Relaxed structures from a DFT study of B at the Σ7 (0001) twist grain boundary in hcp Ru

They can include metastable forms and reference structures, such as a clean host or a free molecule. Learned potentials proposed many of the starting structures, and made any amorphous part.

A periodic cell (BRu252), relaxed in r2SCAN with the first 42 atoms held:
253
Lattice="12.3917 0 0 -6.1959 10.7316 0 0 0 25.8435" pbc="T T T"
Ru 8.261 0 1.094
Ru 2.065 3.577 1.094
Ru -4.131 7.154 1.094
Ru 5.596 0.525 1.155
Ru 2.943 1.006 1.155
Ru 0.365 1.547 1.186
Ru 10.049 2.046 1.155
Ru 7.354 2.487 1.186
Ru 4.674 3.119 1.186
Ru -0.6 4.102 1.155
Ru 9.139 4.584 1.155
Ru 6.561 5.124 1.186
Ru 3.853 5.623 1.155
Ru 1.158 6.065 1.186
Ru -1.523 6.697 1.186
Ru 5.596 7.679 1.155
Ru 2.943 8.161 1.155
Ru 0.365 8.702 1.186
Ru -2.343 9.2 1.155
Ru -5.039 9.642 1.186
Ru 4.674 10.274 1.186
Ru 4.131 0 24.749
Ru 6.796 0.525 24.688
Ru 9.449 1.006 24.688
Ru -0.365 1.547 24.658
Ru 2.343 2.046 24.688
Ru 5.038 2.487 24.658
Ru 7.718 3.119 24.658
Ru -2.065 3.577 24.749
Ru 0.6 4.102 24.688
Ru 3.253 4.584 24.688
Ru 5.831 5.124 24.658
Ru 8.539 5.623 24.688
Ru -1.158 6.065 24.658
Ru 1.522 6.697 24.658
Ru 4.131 7.154 24.749
Ru 6.796 7.679 24.688
Ru -2.943 8.161 24.688
Ru -0.365 8.702 24.658
Ru 2.343 9.2 24.688
Ru 5.038 9.642 24.658
Ru -4.674 10.274 24.658
Ru 4.139 0.014 3.293
Ru 1.493 0.507 3.253
Ru 11.226 1.052 3.251
Ru 8.57 1.541 3.253
Ru 5.888 2.057 3.251
Ru 3.242 2.566 3.252
Ru 0.599 3.09 3.251
Ru -2.059 3.591 3.294
Ru 7.688 4.084 3.252
Ru 5.031 4.631 3.252
Ru 2.375 5.12 3.252
Ru -0.308 5.634 3.251
Ru -2.954 6.142 3.254
Ru 6.794 6.665 3.253
Ru 4.137 7.169 3.296
Ru 1.493 7.661 3.252
Ru -1.164 8.207 3.252
Ru -3.822 8.696 3.253
Ru 5.888 9.21 3.253
Ru 3.242 9.719 3.255
Ru 0.599 10.243 3.253
Ru 8.276 0.026 5.361
Ru 5.624 0.537 5.373
Ru 2.97 1.052 5.371
Ru 0.315 1.564 5.382
Ru 10.042 2.073 5.376
Ru 7.388 2.576 5.388
Ru 4.735 3.102 5.382
Ru 2.079 3.606 5.354
Ru -0.579 4.115 5.374
Ru 9.163 4.625 5.375
Ru 6.512 5.137 5.386
Ru 3.849 5.65 5.377
Ru 1.192 6.154 5.388
Ru -1.464 6.676 5.382
Ru -4.115 7.179 5.36
Ru 5.618 7.689 5.377
Ru 2.968 8.203 5.376
Ru 0.318 8.714 5.386
Ru -2.344 9.225 5.375
Ru -5.005 9.73 5.381
Ru 4.731 10.251 5.384
Ru 4.162 0.037 7.525
Ru 1.502 0.555 7.509
Ru 11.226 1.065 7.507
Ru 8.576 1.571 7.536
Ru 5.918 2.089 7.521
Ru 3.27 2.608 7.523
Ru 0.61 3.123 7.525
Ru 7.696 4.126 7.525
Ru 5.042 4.651 7.525
Ru 2.383 5.154 7.534
Ru -0.279 5.667 7.523
Ru -2.929 6.173 7.534
Ru 6.806 6.688 7.529
Ru 1.502 7.702 7.527
Ru -1.15 8.224 7.523
Ru -3.81 8.726 7.522
Ru 5.916 9.24 7.519
Ru 3.267 9.75 7.537
Ru 0.616 10.265 7.538
Ru -2.048 3.618 7.551
Ru 4.153 7.198 7.557
Ru 8.293 0.046 9.624
Ru 3.029 1.098 9.601
Ru 0.307 1.616 9.605
Ru 2.095 3.628 9.61
Ru -1.459 6.72 9.65
Ru -4.103 7.198 9.606
Ru -2.322 9.261 9.645
Ru -4.986 9.758 9.628
Ru 5.634 0.56 9.657
Ru 10.045 2.098 9.663
Ru 7.396 2.595 9.665
Ru 4.742 3.146 9.654
Ru -0.573 4.148 9.66
Ru 9.186 4.659 9.655
Ru 6.54 5.167 9.665
Ru 3.857 5.678 9.67
Ru 1.2 6.171 9.669
Ru 5.635 7.712 9.666
Ru 2.994 8.237 9.66
Ru 0.347 8.74 9.667
Ru 4.738 10.292 9.659
Ru 1.552 0.715 11.587
Ru 11.266 1.166 11.733
Ru 5.871 2.103 11.729
Ru 7.752 4.105 11.731
Ru 5.085 4.745 11.749
Ru -0.334 5.692 11.731
Ru 1.565 7.674 11.737
Ru -1.119 8.312 11.744
Ru -3.754 8.71 11.694
Ru 5.889 9.256 11.709
Ru 4.197 0.05 11.803
Ru 8.564 1.581 11.758
Ru 3.299 2.641 11.771
Ru 0.603 3.124 11.753
Ru -2.026 3.614 11.826
Ru 2.367 5.156 11.756
Ru -2.914 6.221 11.774
Ru 6.817 6.682 11.766
Ru 4.171 7.205 11.829
Ru 3.296 9.787 11.781
Ru 0.611 10.275 11.765
B -4.886 9.977 12.922
Ru 2.045 3.516 14.014
Ru 8.254 7.069 14.04
Ru 2.056 10.678 14.018
Ru 10.823 0.388 14.111
Ru 1.128 1.002 14.137
Ru 3.822 1.484 14.078
Ru 6.521 1.962 14.113
Ru 9.114 2.52 14.087
Ru -0.63 2.981 14.063
Ru 4.633 3.952 14.095
Ru 7.314 4.592 14.117
Ru -2.393 5.063 14.079
Ru 0.336 5.536 14.107
Ru 2.919 6.099 14.089
Ru 5.56 6.551 14.073
Ru -1.558 7.541 14.1
Ru 1.103 8.172 14.115
Ru 3.796 8.644 14.091
Ru -3.222 9.625 14.149
Ru -0.647 10.141 14.07
Ru 6.358 9.028 14.258
Ru 6.757 0.444 16.188
Ru 9.404 0.981 16.181
Ru -0.346 1.481 16.186
Ru 2.338 1.995 16.179
Ru 4.994 2.482 16.179
Ru 7.65 3.027 16.179
Ru 10.306 3.525 16.218
Ru 0.562 4.018 16.184
Ru 3.21 4.55 16.173
Ru 5.846 5.05 16.19
Ru 8.531 5.571 16.187
Ru -1.197 6.059 16.177
Ru 1.455 6.604 16.175
Ru 4.104 7.102 16.233
Ru 6.762 7.557 16.244
Ru -2.983 8.11 16.198
Ru -0.35 8.634 16.194
Ru 2.321 9.153 16.184
Ru 4.953 9.656 16.239
Ru -4.745 10.168 16.216
Ru -2.086 10.684 16.237
Ru 10.888 0.474 18.337
Ru 1.154 0.985 18.325
Ru 3.809 1.491 18.316
Ru 6.473 2.002 18.318
Ru 9.126 2.516 18.308
Ru -0.613 3.025 18.308
Ru 2.041 3.534 18.287
Ru 4.691 4.037 18.318
Ru 7.349 4.559 18.323
Ru -2.383 5.063 18.306
Ru 0.279 5.578 18.317
Ru 2.926 6.088 18.31
Ru 5.574 6.593 18.322
Ru 8.247 7.106 18.318
Ru -1.5 7.613 18.321
Ru 1.151 8.137 18.321
Ru 3.798 8.639 18.319
Ru 6.469 9.151 18.335
Ru -3.264 9.665 18.322
Ru -0.613 10.179 18.311
Ru 2.041 10.693 18.293
Ru 6.773 0.483 20.468
Ru 9.422 0.998 20.468
Ru -0.315 1.508 20.46
Ru 2.347 2.021 20.467
Ru 5.005 2.523 20.458
Ru 7.66 3.045 20.455
Ru 10.313 3.551 20.483
Ru 0.577 4.06 20.467
Ru 3.228 4.573 20.467
Ru 5.878 5.08 20.462
Ru 8.544 5.592 20.47
Ru -1.19 6.099 20.459
Ru 1.464 6.622 20.455
Ru 4.114 7.127 20.49
Ru 6.771 7.634 20.472
Ru -2.964 8.149 20.469
Ru -0.316 8.66 20.462
Ru 2.344 9.175 20.469
Ru 5 9.676 20.462
Ru -4.731 10.2 20.462
Ru -2.078 10.705 20.484
Ru 2.057 3.563 22.549
Ru 10.898 0.482 22.593
Ru 1.164 1.026 22.592
Ru 3.82 1.513 22.591
Ru 6.503 2.03 22.591
Ru 9.147 2.538 22.592
Ru -0.6 3.063 22.589
Ru 4.702 4.058 22.592
Ru 7.359 4.602 22.594
Ru -2.375 5.089 22.591
Ru 0.307 5.607 22.591
Ru 2.95 6.113 22.593
Ru 5.595 6.639 22.592
Ru 8.254 7.139 22.551
Ru -1.492 7.635 22.592
Ru 1.163 8.18 22.593
Ru 3.819 8.667 22.593
Ru 6.503 9.184 22.591
Ru -3.245 9.692 22.592
Ru -0.6 10.218 22.59
Ru 2.057 10.718 22.551

A periodic cell (BRu252), relaxed in r2SCAN with the first 42 atoms held:
253
Lattice="12.3917 0 0 -6.1959 10.7316 0 0 0 25.8435" pbc="T T T"
Ru 8.261 0 1.094
Ru 2.065 3.577 1.094
Ru -4.131 7.154 1.094
Ru 5.596 0.525 1.155
Ru 2.943 1.006 1.155
Ru 0.365 1.547 1.186
Ru 10.049 2.046 1.155
Ru 7.354 2.487 1.186
Ru 4.674 3.119 1.186
Ru -0.6 4.102 1.155
Ru 9.139 4.584 1.155
Ru 6.561 5.124 1.186
Ru 3.853 5.623 1.155
Ru 1.158 6.065 1.186
Ru -1.523 6.697 1.186
Ru 5.596 7.679 1.155
Ru 2.943 8.161 1.155
Ru 0.365 8.702 1.186
Ru -2.343 9.2 1.155
Ru -5.039 9.642 1.186
Ru 4.674 10.274 1.186
Ru 4.131 0 24.749
Ru 6.796 0.525 24.688
Ru 9.449 1.006 24.688
Ru -0.365 1.547 24.658
Ru 2.343 2.046 24.688
Ru 5.038 2.487 24.658
Ru 7.718 3.119 24.658
Ru -2.065 3.577 24.749
Ru 0.6 4.102 24.688
Ru 3.253 4.584 24.688
Ru 5.831 5.124 24.658
Ru 8.539 5.623 24.688
Ru -1.158 6.065 24.658
Ru 1.522 6.697 24.658
Ru 4.131 7.154 24.749
Ru 6.796 7.679 24.688
Ru -2.943 8.161 24.688
Ru -0.365 8.702 24.658
Ru 2.343 9.2 24.688
Ru 5.038 9.642 24.658
Ru -4.674 10.274 24.658
Ru 1.478 0.493 3.254
Ru 11.213 1.038 3.251
Ru 8.555 1.524 3.253
Ru 5.874 2.042 3.251
Ru 3.228 2.55 3.254
Ru 0.583 3.074 3.251
Ru 10.318 3.575 3.293
Ru 7.674 4.07 3.251
Ru 5.017 4.615 3.252
Ru 2.36 5.102 3.254
Ru -0.322 5.619 3.251
Ru -2.967 6.127 3.252
Ru 6.778 6.65 3.252
Ru 4.122 7.152 3.295
Ru 1.479 7.647 3.251
Ru -1.178 8.193 3.252
Ru -3.836 8.678 3.253
Ru 5.873 9.195 3.25
Ru 3.227 9.704 3.251
Ru 0.583 10.228 3.253
Ru -2.073 10.73 3.296
Ru 5.592 0.504 5.378
Ru 2.938 1.018 5.369
Ru 0.284 1.528 5.386
Ru 10.014 2.042 5.373
Ru 7.359 2.546 5.384
Ru 4.702 3.069 5.386
Ru 2.052 3.574 5.36
Ru -0.608 4.084 5.373
Ru 9.134 4.595 5.376
Ru 6.483 5.106 5.387
Ru 3.82 5.619 5.375
Ru 1.163 6.122 5.385
Ru -1.493 6.644 5.385
Ru 8.247 7.146 5.356
Ru 5.589 7.657 5.374
Ru 2.938 8.171 5.375
Ru 0.29 8.682 5.384
Ru -2.374 9.196 5.376
Ru -5.037 9.697 5.383
Ru 4.7 10.22 5.38
Ru 2.051 10.727 5.358
Ru 1.449 0.495 7.516
Ru 11.179 1.019 7.515
Ru 8.531 1.524 7.532
Ru 5.87 2.039 7.511
Ru 3.22 2.549 7.53
Ru 0.567 3.071 7.513
Ru 10.301 3.572 7.549
Ru 7.65 4.078 7.524
Ru 4.994 4.598 7.525
Ru 2.336 5.102 7.536
Ru -0.325 5.616 7.523
Ru -2.976 6.122 7.535
Ru 6.763 6.636 7.533
Ru 1.456 7.651 7.526
Ru -1.199 8.174 7.522
Ru -3.854 8.672 7.511
Ru 5.862 9.185 7.517
Ru 3.216 9.7 7.535
Ru 0.57 10.213 7.535
Ru -2.088 10.722 7.544
Ru 4.106 7.145 7.553
Ru 5.585 0.499 9.648
Ru 2.921 1.012 9.634
Ru 0.251 1.552 9.609
Ru 7.338 2.532 9.649
Ru 2.034 3.569 9.618
Ru 8.235 7.147 9.611
Ru -5.062 9.649 9.621
Ru 2.039 10.726 9.619
Ru 9.98 2.045 9.653
Ru 4.686 3.07 9.652
Ru -0.621 4.075 9.655
Ru 9.125 4.592 9.666
Ru 6.48 5.103 9.666
Ru 3.796 5.613 9.657
Ru 1.141 6.106 9.663
Ru -1.514 6.648 9.662
Ru 5.572 7.638 9.661
Ru 2.929 8.166 9.666
Ru 0.285 8.678 9.659
Ru -2.4 9.189 9.65
Ru 4.677 10.223 9.654
Ru 1.275 0.432 11.614
Ru 11.177 1.077 11.719
Ru 5.823 2.032 11.718
Ru 3.236 2.615 11.742
Ru 0.554 3.044 11.746
Ru 7.675 4.025 11.731
Ru 4.999 4.643 11.735
Ru -0.406 5.59 11.739
Ru 1.478 7.609 11.733
Ru -1.196 8.215 11.726
Ru 5.785 9.158 11.733
Ru 8.478 1.526 11.78
Ru 10.3 3.578 11.823
Ru 2.301 5.096 11.774
Ru -2.975 6.144 11.764
Ru 6.774 6.621 11.765
Ru 4.089 7.135 11.824
Ru -3.894 8.668 11.754
Ru 3.227 9.707 11.759
Ru 0.58 10.2 11.76
Ru -2.015 10.651 11.759
B 2.73 0.866 12.857
Ru 8.277 0.01 14.021
Ru 2.086 3.601 14.02
Ru -4.097 7.183 14.019
Ru 10.918 0.481 14.12
Ru 6.605 2.05 14.119
Ru 9.183 2.577 14.079
Ru -0.572 3.059 14.091
Ru 4.733 4.058 14.14
Ru 7.392 4.673 14.115
Ru -2.305 5.118 14.07
Ru 0.411 5.607 14.102
Ru 2.976 6.138 14.082
Ru 5.63 6.642 14.08
Ru -1.479 7.632 14.118
Ru 1.197 8.244 14.115
Ru 3.891 8.695 14.072
Ru 6.588 9.199 14.115
Ru -3.217 9.704 14.105
Ru -0.547 10.211 14.098
Ru 1.126 1.049 14.178
Ru 4.042 1.583 14.162
Ru 4.172 0.01 16.241
Ru 6.82 0.515 16.191
Ru 9.461 1.033 16.182
Ru -0.303 1.556 16.219
Ru 2.404 2.066 16.207
Ru 7.724 3.096 16.188
Ru -2.035 3.594 16.225
Ru 0.623 4.087 16.181
Ru 3.266 4.607 16.184
Ru 5.919 5.131 16.19
Ru 8.597 5.641 16.183
Ru -1.138 6.124 16.18
Ru 1.518 6.665 16.18
Ru 4.16 7.166 16.221
Ru 6.817 7.67 16.182
Ru -2.926 8.185 16.196
Ru -0.278 8.697 16.185
Ru 2.401 9.214 16.184
Ru 5.052 9.7 16.188
Ru -4.685 10.235 16.207
Ru 5.084 2.579 16.254
Ru 8.286 0.007 18.294
Ru 10.932 0.51 18.325
Ru 1.2 1.036 18.323
Ru 3.862 1.541 18.322
Ru 6.534 2.052 18.331
Ru 9.176 2.563 18.31
Ru -0.569 3.082 18.317
Ru 2.087 3.588 18.297
Ru 4.74 4.103 18.338
Ru 7.401 4.615 18.323
Ru -2.339 5.119 18.309
Ru 0.326 5.629 18.318
Ru 2.977 6.139 18.307
Ru 5.627 6.657 18.312
Ru -4.108 7.162 18.294
Ru -1.453 7.667 18.321
Ru 1.202 8.189 18.319
Ru 3.857 8.692 18.31
Ru 6.517 9.206 18.323
Ru -3.218 9.714 18.319
Ru -0.564 10.227 18.317
Ru 4.146 0.004 20.486
Ru 6.804 0.513 20.471
Ru 9.453 1.029 20.47
Ru -0.287 1.539 20.459
Ru 2.377 2.051 20.471
Ru 5.037 2.556 20.463
Ru 7.693 3.079 20.461
Ru -2.051 3.583 20.485
Ru 0.608 4.093 20.467
Ru 3.256 4.606 20.468
Ru 5.912 5.119 20.459
Ru 8.574 5.63 20.468
Ru -1.161 6.132 20.458
Ru 1.494 6.655 20.457
Ru 4.145 7.159 20.485
Ru 6.802 7.67 20.468
Ru -2.937 8.181 20.47
Ru -0.285 8.692 20.458
Ru 2.377 9.205 20.468
Ru 5.034 9.709 20.46
Ru -4.702 10.231 20.46
Ru 8.269 0.002 22.55
Ru 10.913 0.496 22.593
Ru 1.178 1.041 22.592
Ru 3.834 1.529 22.591
Ru 6.518 2.045 22.593
Ru 9.163 2.554 22.592
Ru -0.584 3.079 22.592
Ru 2.072 3.58 22.552
Ru 4.717 4.075 22.594
Ru 7.374 4.619 22.594
Ru -2.362 5.106 22.591
Ru 0.321 5.623 22.591
Ru 2.966 6.131 22.591
Ru 5.612 6.655 22.591
Ru -4.123 7.157 22.551
Ru -1.479 7.651 22.592
Ru 1.178 8.196 22.592
Ru 3.834 8.682 22.59
Ru 6.517 9.2 22.593
Ru -3.229 9.708 22.592
Ru -0.584 10.232 22.594

A periodic cell (BRu252), relaxed in r2SCAN with the first 42 atoms held:
253
Lattice="12.3917 0 0 -6.1959 10.7316 0 0 0 25.8435" pbc="T T T"
Ru 8.261 0 1.094
Ru 2.065 3.577 1.094
Ru -4.131 7.154 1.094
Ru 5.596 0.525 1.155
Ru 2.943 1.006 1.155
Ru 0.365 1.547 1.186
Ru 10.049 2.046 1.155
Ru 7.354 2.487 1.186
Ru 4.674 3.119 1.186
Ru -0.6 4.102 1.155
Ru 9.139 4.584 1.155
Ru 6.561 5.124 1.186
Ru 3.853 5.623 1.155
Ru 1.158 6.065 1.186
Ru -1.523 6.697 1.186
Ru 5.596 7.679 1.155
Ru 2.943 8.161 1.155
Ru 0.365 8.702 1.186
Ru -2.343 9.2 1.155
Ru -5.039 9.642 1.186
Ru 4.674 10.274 1.186
Ru 4.131 0 24.749
Ru 6.796 0.525 24.688
Ru 9.449 1.006 24.688
Ru -0.365 1.547 24.658
Ru 2.343 2.046 24.688
Ru 5.038 2.487 24.658
Ru 7.718 3.119 24.658
Ru -2.065 3.577 24.749
Ru 0.6 4.102 24.688
Ru 3.253 4.584 24.688
Ru 5.831 5.124 24.658
Ru 8.539 5.623 24.688
Ru -1.158 6.065 24.658
Ru 1.522 6.697 24.658
Ru 4.131 7.154 24.749
Ru 6.796 7.679 24.688
Ru -2.943 8.161 24.688
Ru -0.365 8.702 24.658
Ru 2.343 9.2 24.688
Ru 5.038 9.642 24.658
Ru -4.674 10.274 24.658
Ru 4.13 0 3.294
Ru 1.485 0.495 3.252
Ru 11.22 1.04 3.252
Ru 8.562 1.527 3.252
Ru 5.88 2.044 3.252
Ru 3.236 2.552 3.252
Ru 0.591 3.077 3.251
Ru -2.066 3.578 3.294
Ru 7.681 4.072 3.251
Ru 5.024 4.617 3.252
Ru 2.367 5.105 3.253
Ru -0.315 5.622 3.253
Ru -2.96 6.129 3.253
Ru 6.787 6.653 3.252
Ru 4.129 7.154 3.294
Ru 1.484 7.649 3.252
Ru -1.171 8.194 3.253
Ru -3.828 8.682 3.251
Ru 5.88 9.198 3.252
Ru 3.235 9.706 3.25
Ru 0.59 10.23 3.253
Ru 5.606 0.51 5.375
Ru 2.955 1.023 5.373
Ru 0.302 1.534 5.384
Ru 10.028 2.048 5.373
Ru 7.372 2.55 5.386
Ru 4.718 3.073 5.385
Ru 2.064 3.579 5.358
Ru -0.592 4.088 5.375
Ru 9.147 4.601 5.375
Ru 6.497 5.109 5.386
Ru 3.833 5.622 5.374
Ru 1.176 6.127 5.387
Ru -1.479 6.649 5.386
Ru -4.129 7.155 5.358
Ru 5.604 7.661 5.373
Ru 2.952 8.175 5.374
Ru 0.302 8.688 5.387
Ru -2.36 9.201 5.374
Ru -5.018 9.703 5.384
Ru 4.715 10.226 5.384
Ru 2.064 10.73 5.358
Ru 1.48 0.508 7.514
Ru 11.21 1.03 7.514
Ru 8.547 1.528 7.527
Ru 5.892 2.045 7.524
Ru 3.243 2.564 7.527
Ru 0.588 3.074 7.527
Ru -2.067 3.586 7.545
Ru 7.672 4.082 7.524
Ru 5.018 4.605 7.524
Ru 2.358 5.108 7.536
Ru -0.304 5.622 7.524
Ru -2.955 6.135 7.536
Ru 6.792 6.64 7.527
Ru 4.121 7.15 7.545
Ru 1.476 7.659 7.524
Ru -1.178 8.183 7.524
Ru -3.831 8.684 7.527
Ru 5.892 9.196 7.514
Ru 3.237 9.707 7.527
Ru 0.591 10.222 7.536
Ru -2.059 10.728 7.545
Ru 2.984 1.036 9.611
Ru 0.307 1.55 9.632
Ru 10.001 2.067 9.612
Ru 2.061 3.576 9.616
Ru -4.132 7.158 9.616
Ru 5.599 7.629 9.612
Ru -5.009 9.69 9.632
Ru 4.697 10.224 9.633
Ru 2.067 10.73 9.616
Ru 5.608 0.501 9.664
Ru 7.36 2.536 9.662
Ru 4.71 3.089 9.662
Ru -0.594 4.082 9.659
Ru 9.152 4.607 9.663
Ru 6.514 5.107 9.662
Ru 3.824 5.623 9.663
Ru 1.167 6.112 9.665
Ru -1.489 6.663 9.665
Ru 2.957 8.178 9.659
Ru 0.317 8.688 9.666
Ru -2.366 9.205 9.658
Ru 1.562 0.518 11.663
Ru 11.159 1.096 11.664
Ru 5.822 2.035 11.739
Ru 7.716 4.027 11.737
Ru 5.043 4.671 11.737
Ru -0.374 5.611 11.736
Ru 1.521 7.606 11.735
Ru -1.156 8.248 11.735
Ru 5.859 9.12 11.664
Ru 4.131 0.003 11.82
Ru 8.537 1.535 11.763
Ru 3.253 2.569 11.761
Ru 0.591 3.055 11.766
Ru 10.322 3.578 11.819
Ru 2.331 5.098 11.768
Ru -2.95 6.161 11.768
Ru 6.791 6.629 11.762
Ru 4.13 7.152 11.819
Ru -3.85 8.691 11.766
Ru 3.252 9.718 11.765
Ru 0.612 10.205 11.768
B 0 0.001 12.921
Ru 8.26 0.003 14.024
Ru 2.07 3.577 14.024
Ru 8.261 7.151 14.024
Ru 3.852 1.533 14.082
Ru 6.57 2.034 14.106
Ru 9.139 2.567 14.083
Ru -0.593 3.054 14.079
Ru 4.676 4.026 14.107
Ru 7.347 4.669 14.107
Ru -2.333 5.097 14.077
Ru 0.373 5.608 14.108
Ru 2.95 6.159 14.077
Ru 5.6 6.628 14.082
Ru -1.521 7.605 14.11
Ru 1.153 8.247 14.109
Ru 3.849 8.688 14.079
Ru -3.251 9.717 14.079
Ru -0.613 10.203 14.077
Ru 10.829 0.515 14.182
Ru 1.23 1.094 14.182
Ru 6.532 9.119 14.18
Ru 6.784 0.501 16.181
Ru 9.408 1.035 16.233
Ru -0.307 1.55 16.212
Ru 2.391 2.067 16.232
Ru 5.032 2.535 16.181
Ru 7.683 3.088 16.182
Ru -2.061 3.575 16.227
Ru 0.595 4.081 16.185
Ru 3.24 4.606 16.18
Ru 5.878 5.108 16.182
Ru 8.568 5.624 16.18
Ru -1.167 6.112 16.179
Ru 1.488 6.663 16.178
Ru 4.132 7.158 16.227
Ru 6.793 7.628 16.232
Ru -2.956 8.177 16.185
Ru -0.317 8.688 16.179
Ru 2.367 9.205 16.185
Ru 5.009 9.689 16.212
Ru -4.697 10.223 16.212
Ru -2.067 10.73 16.227
Ru 10.911 0.506 18.33
Ru 1.181 1.028 18.33
Ru 3.843 1.528 18.318
Ru 6.498 2.044 18.32
Ru 9.148 2.563 18.317
Ru -0.59 3.073 18.318
Ru 2.066 3.586 18.299
Ru 4.718 4.082 18.32
Ru 7.373 4.604 18.32
Ru -2.359 5.107 18.309
Ru 0.303 5.621 18.32
Ru 2.953 6.133 18.308
Ru 5.598 6.639 18.318
Ru -4.122 7.149 18.299
Ru -1.478 7.658 18.32
Ru 1.176 8.181 18.32
Ru 3.829 8.683 18.317
Ru 6.498 9.194 18.33
Ru -3.238 9.705 18.317
Ru -0.593 10.22 18.309
Ru 2.058 10.726 18.299
Ru 6.786 0.51 20.468
Ru 9.437 1.023 20.471
Ru -0.301 1.534 20.46
Ru 2.364 2.047 20.471
Ru 5.021 2.55 20.458
Ru 7.674 3.072 20.458
Ru -2.064 3.578 20.486
Ru 0.593 4.087 20.469
Ru 3.245 4.601 20.469
Ru 5.895 5.109 20.458
Ru 8.559 5.621 20.469
Ru -1.176 6.127 20.457
Ru 1.479 6.649 20.457
Ru 4.129 7.154 20.486
Ru 6.788 7.661 20.47
Ru -2.952 8.175 20.469
Ru -0.301 8.687 20.457
Ru 2.361 9.2 20.469
Ru 5.019 9.703 20.46
Ru -4.715 10.226 20.46
Ru -2.064 10.73 20.486
Ru 8.26 -0.001 22.551
Ru 10.906 0.494 22.592
Ru 1.17 1.038 22.593
Ru 3.828 1.526 22.592
Ru 6.51 2.043 22.593
Ru 9.155 2.551 22.592
Ru -0.592 3.076 22.593
Ru 2.065 3.577 22.551
Ru 4.71 4.071 22.593
Ru 7.366 4.616 22.593
Ru -2.369 5.104 22.591
Ru 0.314 5.62 22.591
Ru 2.959 6.128 22.591
Ru 5.604 6.652 22.592
Ru -4.13 7.153 22.551
Ru -1.485 7.648 22.591
Ru 1.17 8.193 22.592
Ru 3.827 8.68 22.593
Ru 6.51 9.197 22.592
Ru -3.237 9.705 22.593
Ru -0.592 10.23 22.591
